Relaxed structures: P-3m1 BaMg2Bi2(10-11) on P63/mmc MoTe2(0001)

3 cells of BaMg2Bi2(10-11) on 12 of MoTe2(0001), with [2-1-1-3] along [5-4-10]; the film is strained by +1.8% and −5.0% in the plane and +1.0% along its normal. The learned potential PET-MAD placed the film on the substrate, for up to three pairs of terminations. DFT then relaxed up to 6 Å on each side of the interface, with the rest of the substrate held and the rest of the film rigid, and the same atoms of each slab alone.

The interface (18 Ba, 36 Bi, 36 Mg, 48 Mo and 96 Te atoms), relaxed in r2SCAN+rVV10:
234
Lattice="-1.7729 9.2123 0 -14.1833 0 0 0 0 61.44" pbc="T T F"
Te -12.415 1.024 6.564
Te -8.869 1.024 6.564
Te -5.324 1.024 6.564
Te -1.778 1.024 6.564
Te -14.188 4.094 6.564
Te -10.642 4.094 6.564
Te -7.097 4.094 6.564
Te -3.551 4.094 6.564
Te -12.415 7.165 6.564
Te -8.869 7.165 6.564
Te -5.324 7.165 6.564
Te -1.778 7.165 6.564
Mo -14.19 2.048 8.353
Mo -10.644 2.048 8.353
Mo -7.099 2.048 8.353
Mo -3.553 2.048 8.353
Mo -12.417 5.119 8.353
Mo -8.871 5.119 8.353
Mo -5.326 5.119 8.353
Mo -1.78 5.119 8.353
Mo -14.19 8.19 8.353
Mo -10.644 8.19 8.353
Mo -7.099 8.19 8.353
Mo -3.553 8.19 8.353
Te -12.416 1.024 10.147
Te -8.87 1.024 10.147
Te -5.325 1.024 10.147
Te -1.779 1.024 10.147
Te -14.189 4.094 10.147
Te -10.643 4.094 10.147
Te -7.098 4.094 10.147
Te -3.552 4.094 10.147
Te -12.416 7.165 10.147
Te -8.87 7.165 10.147
Te -5.325 7.165 10.147
Te -1.779 7.165 10.147
Te -14.183 2.047 13.625
Te -10.637 2.047 13.625
Te -7.092 2.047 13.625
Te -3.546 2.047 13.625
Te -12.41 5.118 13.625
Te -8.865 5.118 13.625
Te -5.319 5.118 13.625
Te -1.773 5.118 13.625
Te -14.183 8.189 13.625
Te -10.637 8.189 13.625
Te -7.092 8.189 13.625
Te -3.546 8.189 13.625
Mo -12.41 1.024 15.42
Mo -8.865 1.024 15.42
Mo -5.319 1.024 15.42
Mo -1.773 1.024 15.42
Mo -14.183 4.094 15.42
Mo -10.637 4.094 15.42
Mo -7.092 4.094 15.42
Mo -3.546 4.094 15.42
Mo -12.41 7.165 15.42
Mo -8.865 7.165 15.42
Mo -5.319 7.165 15.42
Mo -1.773 7.165 15.42
Te -14.183 2.047 17.216
Te -10.637 2.047 17.216
Te -7.092 2.047 17.216
Te -3.546 2.047 17.216
Te -12.41 5.118 17.216
Te -8.865 5.118 17.216
Te -5.319 5.118 17.216
Te -1.773 5.118 17.216
Te -14.183 8.189 17.216
Te -10.637 8.189 17.216
Te -7.092 8.189 17.216
Te -3.546 8.189 17.216
Te -12.41 1.024 20.745
Te -8.865 1.024 20.745
Te -5.319 1.024 20.745
Te -1.773 1.024 20.745
Te -14.183 4.094 20.745
Te -10.637 4.094 20.745
Te -7.092 4.094 20.745
Te -3.546 4.094 20.745
Te -12.41 7.165 20.745
Te -8.865 7.165 20.745
Te -5.319 7.165 20.745
Te -1.773 7.165 20.745
Mo -14.183 2.047 22.54
Mo -10.637 2.047 22.54
Mo -7.092 2.047 22.54
Mo -3.546 2.047 22.54
Mo -12.41 5.118 22.54
Mo -8.865 5.118 22.54
Mo -5.319 5.118 22.54
Mo -1.773 5.118 22.54
Mo -14.183 8.189 22.54
Mo -10.637 8.189 22.54
Mo -7.092 8.189 22.54
Mo -3.546 8.189 22.54
Te -12.41 1.024 24.335
Te -8.865 1.024 24.335
Te -5.319 1.024 24.335
Te -1.773 1.024 24.335
Te -14.183 4.094 24.335
Te -10.637 4.094 24.335
Te -7.092 4.094 24.335
Te -3.546 4.094 24.335
Te -12.41 7.165 24.335
Te -8.865 7.165 24.335
Te -5.319 7.165 24.335
Te -1.773 7.165 24.335
Te -10.642 2.037 27.827
Te -7.091 2.041 27.845
Te -12.427 5.114 27.816
Te -8.858 5.113 27.803
Te -5.305 5.089 27.836
Te -14.191 8.189 27.828
Te -10.643 8.196 27.817
Te -7.084 8.199 27.812
Te -3.539 8.192 27.823
Te -14.182 2.038 27.872
Te -3.54 2.038 27.888
Te -1.775 5.091 27.851
Mo -12.393 1.01 29.646
Mo -8.873 1.022 29.63
Mo -10.641 4.107 29.594
Mo -7.105 4.102 29.627
Mo -1.78 7.148 29.613
Mo -12.414 7.158 29.607
Mo -8.858 7.161 29.588
Mo -5.316 7.15 29.59
Mo -5.338 1 29.652
Mo -1.762 0.988 29.668
Mo -14.17 4.104 29.651
Mo -3.544 4.101 29.674
Te -14.156 2.043 31.434
Te -3.556 2.026 31.427
Te -10.628 2.079 31.414
Te -7.117 2.061 31.426
Te -12.382 5.136 31.419
Te -8.886 5.138 31.399
Te -5.342 5.13 31.438
Te -7.087 8.142 31.405
Te -3.555 8.132 31.418
Te -14.185 8.156 31.418
Te -10.63 8.166 31.401
Te -1.755 5.128 31.457
Mg -8.473 1.774 34.342
Mg -13.268 1.772 34.356
Mg -3.767 1.766 34.387
Bi -10.916 0.291 34.863
Bi -6.186 0.273 34.934
Ba -5.743 6.895 34.928
Bi -1.461 0.281 34.96
Ba -15.211 6.892 34.977
Ba -10.483 6.903 35.026
Bi -12.991 4.378 35.403
Bi -8.247 4.382 35.387
Bi -3.53 4.389 35.396
Mg -10.676 2.93 36.33
Mg -5.955 2.935 36.348
Mg -1.231 2.936 36.356
Mg -12.761 9.04 37.798
Mg -8.025 9.031 37.832
Mg -3.304 9.028 37.845
Bi -15.165 7.549 38.637
Bi -5.717 7.543 38.641
Bi -10.448 7.552 38.638
Ba -12.939 4.976 38.936
Ba -8.206 4.981 38.93
Ba -3.48 4.982 38.93
Bi -10.697 2.388 39.221
Bi -5.97 2.388 39.221
Bi -1.242 2.388 39.221
Mg -13.121 0.915 40.079
Mg -8.393 0.915 40.079
Mg -3.666 0.915 40.079
Mg -15.211 7.123 41.605
Mg -10.483 7.123 41.605
Mg -5.755 7.123 41.605
Bi -12.906 5.651 42.463
Bi -8.178 5.651 42.463
Bi -3.451 5.651 42.463
Ba -10.681 3.068 42.735
Ba -5.953 3.068 42.735
Ba -1.226 3.068 42.735
Bi -13.183 0.484 43.006
Bi -8.456 0.484 43.006
Bi -3.728 0.484 43.006
Mg -12.652 8.223 43.865
Mg -7.925 8.223 43.865
Mg -3.197 8.223 43.865
Mg -12.969 5.22 45.39
Mg -8.241 5.22 45.39
Mg -3.513 5.22 45.39
Bi -10.664 3.747 46.249
Bi -5.937 3.747 46.249
Bi -1.209 3.747 46.249
Ba -13.167 1.164 46.521
Ba -8.439 1.164 46.521
Ba -3.712 1.164 46.521
Bi -12.714 7.793 46.792
Bi -7.987 7.793 46.792
Bi -3.259 7.793 46.792
Mg -15.138 6.32 47.65
Mg -10.411 6.32 47.65
Mg -5.683 6.32 47.65
Mg -10.727 3.316 49.176
Mg -5.999 3.316 49.176
Mg -1.272 3.316 49.176
Bi -13.15 1.843 50.034
Bi -8.423 1.843 50.034
Bi -3.695 1.843 50.034
Ba -12.698 8.473 50.306
Ba -7.97 8.473 50.306
Ba -3.243 8.473 50.306
Bi -15.177 5.873 50.608
Bi -10.449 5.873 50.608
Bi -5.721 5.873 50.608
Mg -12.869 4.373 51.505
Mg -8.141 4.373 51.505
Mg -3.413 4.373 51.505
Mg -13.157 1.299 52.934
Mg -8.429 1.299 52.934
Mg -3.701 1.299 52.934
Bi -12.635 9.07 53.847
Bi -7.907 9.07 53.847
Bi -3.18 9.07 53.847
Ba -15.146 6.542 54.126
Ba -10.418 6.542 54.126
Ba -5.69 6.542 54.126
Bi -12.949 3.946 54.458
Bi -8.222 3.946 54.458
Bi -3.494 3.946 54.458
Mg -10.632 2.457 54.83
Mg -5.905 2.457 54.83
Mg -1.177 2.457 54.83

The strained slab of P-3m1 BaMg2Bi2(10-11) alone (18 Ba, 36 Bi and 36 Mg atoms), relaxed in r2SCAN+rVV10:
90
Lattice="-1.7729 9.2123 0 -14.1833 0 0 0 0 33.6" pbc="T T F"
Mg -13.221 1.759 6.632
Mg -8.494 1.759 6.633
Mg -3.766 1.759 6.632
Bi -10.906 0.265 6.973
Bi -6.178 0.265 6.972
Bi -1.45 0.265 6.972
Ba -15.205 6.912 7.342
Ba -10.477 6.912 7.341
Ba -5.75 6.912 7.342
Bi -12.989 4.389 7.557
Bi -8.261 4.389 7.557
Bi -3.533 4.389 7.556
Mg -10.692 2.943 8.507
Mg -5.964 2.943 8.507
Mg -1.236 2.943 8.508
Mg -12.755 9.058 9.937
Mg -8.027 9.058 9.937
Mg -3.299 9.058 9.937
Bi -15.173 7.563 10.816
Bi -10.445 7.563 10.816
Bi -5.718 7.563 10.816
Ba -12.942 4.97 11.115
Ba -8.214 4.969 11.115
Ba -3.486 4.969 11.115
Bi -10.691 2.386 11.392
Bi -5.964 2.386 11.392
Bi -1.236 2.386 11.392
Mg -13.115 0.913 12.251
Mg -8.387 0.913 12.251
Mg -3.66 0.913 12.251
Mg -15.205 7.121 13.776
Mg -10.477 7.121 13.776
Mg -5.749 7.121 13.776
Bi -12.9 5.649 14.635
Bi -8.173 5.649 14.635
Bi -3.445 5.649 14.635
Ba -10.675 3.066 14.907
Ba -5.947 3.066 14.907
Ba -1.22 3.066 14.907
Bi -13.177 0.482 15.178
Bi -8.45 0.482 15.178
Bi -3.722 0.482 15.178
Mg -12.646 8.221 16.036
Mg -7.919 8.221 16.036
Mg -3.191 8.221 16.036
Mg -12.963 5.218 17.562
Mg -8.235 5.218 17.562
Mg -3.507 5.218 17.562
Bi -10.659 3.745 18.42
Bi -5.931 3.745 18.42
Bi -1.203 3.745 18.42
Ba -13.161 1.162 18.692
Ba -8.434 1.162 18.692
Ba -3.706 1.162 18.692
Bi -12.709 7.791 18.963
Bi -7.981 7.791 18.963
Bi -3.253 7.791 18.963
Mg -15.132 6.318 19.822
Mg -10.405 6.318 19.822
Mg -5.677 6.318 19.822
Mg -10.721 3.314 21.347
Mg -5.994 3.314 21.347
Mg -1.266 3.314 21.347
Bi -13.145 1.841 22.206
Bi -8.417 1.841 22.206
Bi -3.689 1.841 22.206
Ba -12.692 8.471 22.478
Ba -7.965 8.471 22.478
Ba -3.237 8.471 22.478
Bi -15.171 5.871 22.779
Bi -10.443 5.871 22.779
Bi -5.715 5.871 22.779
Mg -12.863 4.371 23.676
Mg -8.135 4.371 23.676
Mg -3.407 4.371 23.676
Mg -13.151 1.297 25.105
Mg -8.423 1.297 25.105
Mg -3.695 1.297 25.105
Bi -12.629 9.069 26.019
Bi -7.902 9.069 26.019
Bi -3.174 9.069 26.019
Ba -15.14 6.54 26.298
Ba -10.412 6.54 26.298
Ba -5.684 6.54 26.298
Bi -12.943 3.944 26.629
Bi -8.216 3.944 26.629
Bi -3.488 3.944 26.629
Mg -10.626 2.455 27.002
Mg -5.899 2.455 27.002
Mg -1.171 2.455 27.002
